Relaxed structures: P6422 TaSi2(0001) on P-6m2 NbN(10-10)

5 cells of TaSi2(0001) on 12 of NbN(10-10), with [1-100] along [1-213]; the film is strained by +4.0% and −0.7% in the plane and −0.4% along its normal. The learned potential PET-MAD placed the film on the substrate, for up to three pairs of terminations. DFT then relaxed up to 6 Å on each side of the interface, with the rest of the substrate held and the rest of the film rigid, and the same atoms of each slab alone.

The interface (60 N, 60 Nb, 60 Si and 30 Ta atoms), relaxed in r2SCAN+rVV10:
210
Lattice="5.7455 5.8961 0 -11.491 5.8961 0 0 0 38.4" pbc="T T F"
Nb -2.873 2.946 7.347
Nb 0 2.946 7.347
Nb 2.872 2.946 7.347
Nb -8.619 5.895 7.347
Nb -5.746 5.895 7.347
Nb -2.873 5.895 7.347
Nb 0 5.895 7.347
Nb 2.872 5.895 7.347
Nb 5.745 5.895 7.347
Nb -5.746 8.843 7.347
Nb -2.873 8.843 7.347
Nb 0 8.843 7.347
N -1.439 1.471 8.189
N 1.434 1.471 8.189
N -7.184 4.419 8.189
N -4.311 4.419 8.189
N -1.439 4.419 8.189
N 1.434 4.419 8.189
N 4.307 4.419 8.189
N -7.184 7.367 8.189
N -4.311 7.367 8.189
N -1.439 7.367 8.189
N 1.434 7.367 8.189
N -4.311 10.315 8.189
Nb -0.001 1.473 9.873
Nb -5.747 4.421 9.873
Nb -2.874 4.421 9.873
Nb -0.001 4.421 9.873
Nb 2.872 4.421 9.873
Nb -8.619 7.369 9.873
Nb -5.747 7.369 9.873
Nb -2.874 7.369 9.873
Nb -0.001 7.369 9.873
Nb 2.872 7.369 9.873
Nb -5.747 10.317 9.873
Nb -2.874 10.317 9.873
N -4.312 2.947 10.734
N -1.439 2.947 10.734
N 1.434 2.947 10.734
N -10.057 5.895 10.734
N -7.185 5.895 10.734
N -4.312 5.895 10.734
N -1.439 5.895 10.734
N 1.434 5.895 10.734
N 4.306 5.895 10.734
N -7.185 8.843 10.734
N -4.312 8.843 10.734
N -1.439 8.843 10.734
Nb 0 0 12.438
Nb -5.746 2.948 12.438
Nb -2.873 2.948 12.438
Nb 0 2.948 12.438
Nb 2.873 2.948 12.438
Nb -8.618 5.896 12.438
Nb -5.745 5.896 12.438
Nb -2.873 5.896 12.438
Nb 0 5.896 12.438
Nb 2.873 5.896 12.438
Nb -5.745 8.844 12.438
Nb -2.873 8.844 12.438
N -1.436 1.474 13.289
N 1.436 1.474 13.289
N -7.182 4.422 13.289
N -4.309 4.422 13.289
N -1.436 4.422 13.289
N 1.436 4.422 13.289
N 4.309 4.422 13.289
N -7.182 7.37 13.289
N -4.309 7.37 13.289
N -1.436 7.37 13.289
N 1.436 7.37 13.289
N -4.309 10.318 13.289
Nb -0.004 1.468 14.985
Nb -8.614 4.428 14.985
Nb -5.744 4.424 15.009
Nb -2.878 4.418 14.997
Nb -0.002 4.423 14.981
Nb 2.873 4.425 14.992
Nb -8.619 7.37 14.985
Nb -5.745 7.367 14.992
Nb -2.871 7.369 14.981
Nb 0.005 7.374 14.997
Nb 2.872 7.368 15.009
Nb -5.744 10.318 14.985
N -1.448 2.946 15.843
N 1.431 2.943 15.83
N -1.436 5.896 15.82
N -7.182 8.844 15.813
N -4.304 8.85 15.83
N -1.425 8.846 15.843
N -4.309 2.948 15.886
N -10.055 5.896 15.854
N -7.177 5.908 15.855
N -4.318 5.903 15.854
N 1.446 5.889 15.854
N 4.304 5.884 15.855
Nb 0 2.939 17.507
Nb 2.877 2.956 17.515
Nb -2.881 5.895 17.516
Nb 0.008 5.897 17.516
Nb -5.749 8.836 17.514
Nb -2.873 8.853 17.507
Nb -2.876 2.934 17.606
Nb -5.743 2.961 17.606
Nb -8.617 5.914 17.554
Nb -5.759 5.902 17.597
Nb 2.886 5.89 17.597
Nb -5.747 11.774 17.554
N -1.357 1.475 18.204
N -7.262 4.421 18.204
N -1.383 4.428 18.248
N -1.49 7.364 18.249
N 1.429 4.365 18.321
N -4.279 4.481 18.252
N 1.406 7.311 18.253
N -4.302 7.427 18.32
N -7.199 7.473 18.287
N -7.165 10.215 18.287
N 1.376 1.463 18.384
N -4.249 10.329 18.384
Si -1.16 4.663 20.019
Si -1.714 7.126 20.019
Ta -0.288 1.532 20.121
Si 1.71 3.867 20.062
Ta -8.331 4.364 20.121
Si -9.199 6.914 20.146
Si -4.582 7.923 20.062
Si -5.165 10.774 20.147
Ta -7.182 8.844 20.154
Ta -3.836 5.149 20.297
Ta 0.962 6.641 20.297
Si -2.812 2.59 20.437
Si -5.807 3.304 20.437
Si 3.432 5.721 20.406
Si -6.305 6.07 20.406
Ta 0.323 4.144 22.293
Ta -3.196 7.646 22.293
Si 1.106 1.447 22.369
Si -1.568 2.104 22.424
Si 2.951 3.258 22.377
Si -7.05 3.791 22.424
Si -2.344 4.98 22.389
Ta 4.896 5.315 22.435
Ta -7.769 6.476 22.434
Si -0.529 6.81 22.389
Si -5.825 8.533 22.377
Si -3.979 10.343 22.369
Ta -4.309 2.947 22.474
Si -5.096 5.617 22.467
Si 2.222 6.173 22.467
Si 0.732 2.734 24.535
Ta -2.008 3.543 24.548
Ta 2.599 4.705 24.543
Si -0.161 5.519 24.537
Ta -10.055 5.895 24.538
Si -2.713 6.272 24.538
Ta -5.473 7.085 24.543
Ta -0.865 8.247 24.548
Si -3.605 9.056 24.534
Si -1.307 0.814 24.576
Si -4.779 4.352 24.6
Si -7.312 5.081 24.577
Si 1.906 7.439 24.601
Si -8.214 7.897 24.559
Si -6.151 9.79 24.56
Si -2.942 2.49 26.736
Si -5.676 3.407 26.736
Si 1.655 3.669 26.736
Si -1.08 4.586 26.736
Si 3.516 5.766 26.736
Si -6.389 6.028 26.736
Si -9.124 6.945 26.736
Si -1.793 7.207 26.736
Si -4.527 8.124 26.736
Si -5.24 10.745 26.736
Ta -0.288 1.767 26.751
Ta -3.735 5.304 26.751
Ta 0.861 6.484 26.751
Ta -7.183 8.842 26.751
Ta -2.586 10.021 26.751
Si 1.09 1.418 28.893
Si -1.665 2.118 28.893
Ta -4.311 2.945 28.907
Si 2.932 3.297 28.893
Si -6.953 3.776 28.893
Ta 0.285 4.124 28.907
Si -2.357 4.955 28.893
Ta 4.882 5.303 28.907
Si -5.112 5.655 28.893
Si 2.239 6.135 28.893
Ta -7.758 6.482 28.907
Si -0.516 6.834 28.893
Ta -3.162 7.662 28.907
Si -5.804 8.493 28.893
Si -3.963 10.372 28.893
Ta -2.011 3.534 30.952
Ta 2.585 4.713 30.952
Ta -10.055 5.892 30.952
Ta -5.459 7.072 30.952
Ta -0.862 8.251 30.952
Si -1.251 0.874 31.082
Si 0.684 2.665 31.079
Si -4.698 4.411 31.082
Si -7.359 5.023 31.079
Si -0.102 5.59 31.082
Si -2.763 6.202 31.079
Si 1.833 7.382 31.079
Si -8.146 7.949 31.082
Si -3.549 9.128 31.082
Si -6.21 9.74 31.079

The strained slab of P6422 TaSi2(0001) alone (60 Si and 30 Ta atoms), relaxed in r2SCAN+rVV10:
90
Lattice="5.7455 5.8961 0 -11.491 5.8961 0 0 0 24" pbc="T T F"
Si -3.045 2.71 6.417
Si -5.58 3.174 6.418
Si 1.586 3.866 6.438
Si -0.97 4.352 6.418
Si 3.595 5.551 6.44
Si -6.469 6.225 6.442
Si -1.907 7.431 6.417
Si -4.471 7.918 6.443
Si -9.072 6.753 6.454
Si -5.291 10.927 6.454
Ta -0.289 1.746 6.636
Ta -3.737 5.314 6.633
Ta 0.861 6.47 6.634
Ta -7.183 8.837 6.637
Ta -2.587 10.036 6.636
Si 1.109 1.438 8.707
Si -1.693 2.088 8.698
Si 2.905 3.267 8.704
Si -6.929 3.797 8.698
Si -2.334 4.974 8.696
Si -5.136 5.629 8.702
Si 2.26 6.152 8.701
Si -0.542 6.808 8.696
Si -5.782 8.515 8.705
Si -3.985 10.344 8.707
Ta -4.311 2.943 8.77
Ta 0.286 4.118 8.77
Ta 4.883 5.299 8.77
Ta -7.759 6.482 8.771
Ta -3.163 7.663 8.77
Si -1.31 0.825 10.897
Si 0.732 2.703 10.901
Ta -2.012 3.532 10.887
Si -4.757 4.362 10.898
Ta 2.584 4.712 10.889
Si -7.311 5.06 10.898
Si -0.161 5.542 10.896
Ta -10.056 5.891 10.89
Si -2.715 6.239 10.897
Ta -5.46 7.069 10.889
Si 1.881 7.419 10.898
Si -8.205 7.9 10.899
Ta -0.864 8.249 10.887
Si -3.608 9.078 10.9
Si -6.162 9.778 10.9
Ta -0.289 1.762 13.096
Si -2.943 2.485 13.082
Si -5.678 3.403 13.081
Si 1.653 3.665 13.082
Si -1.081 4.582 13.081
Ta -3.737 5.3 13.096
Si 3.515 5.761 13.081
Si -6.391 6.023 13.082
Ta 0.86 6.479 13.096
Si -9.125 6.94 13.081
Si -1.794 7.202 13.082
Si -4.529 8.12 13.081
Ta -7.184 8.838 13.096
Ta -2.588 10.017 13.096
Si -5.241 10.74 13.082
Si 1.089 1.413 15.238
Si -1.666 2.113 15.238
Si 2.93 3.292 15.238
Si -6.955 3.772 15.238
Si -2.358 4.951 15.238
Si -5.113 5.651 15.238
Si 2.238 6.13 15.238
Si -0.517 6.83 15.238
Si -5.806 8.489 15.238
Si -3.964 10.368 15.238
Ta -4.312 2.94 15.252
Ta 0.284 4.119 15.252
Ta 4.88 5.299 15.252
Ta -7.76 6.478 15.252
Ta -3.163 7.657 15.252
Ta -2.013 3.529 17.297
Ta 2.584 4.709 17.297
Ta -10.056 5.888 17.297
Ta -5.46 7.067 17.297
Ta -0.864 8.246 17.297
Si -1.252 0.869 17.427
Si 0.683 2.66 17.424
Si -4.7 4.407 17.427
Si -7.361 5.019 17.424
Si -0.103 5.586 17.427
Si -2.764 6.198 17.424
Si 1.832 7.377 17.424
Si -8.147 7.944 17.427
Si -3.551 9.124 17.427
Si -6.212 9.736 17.424
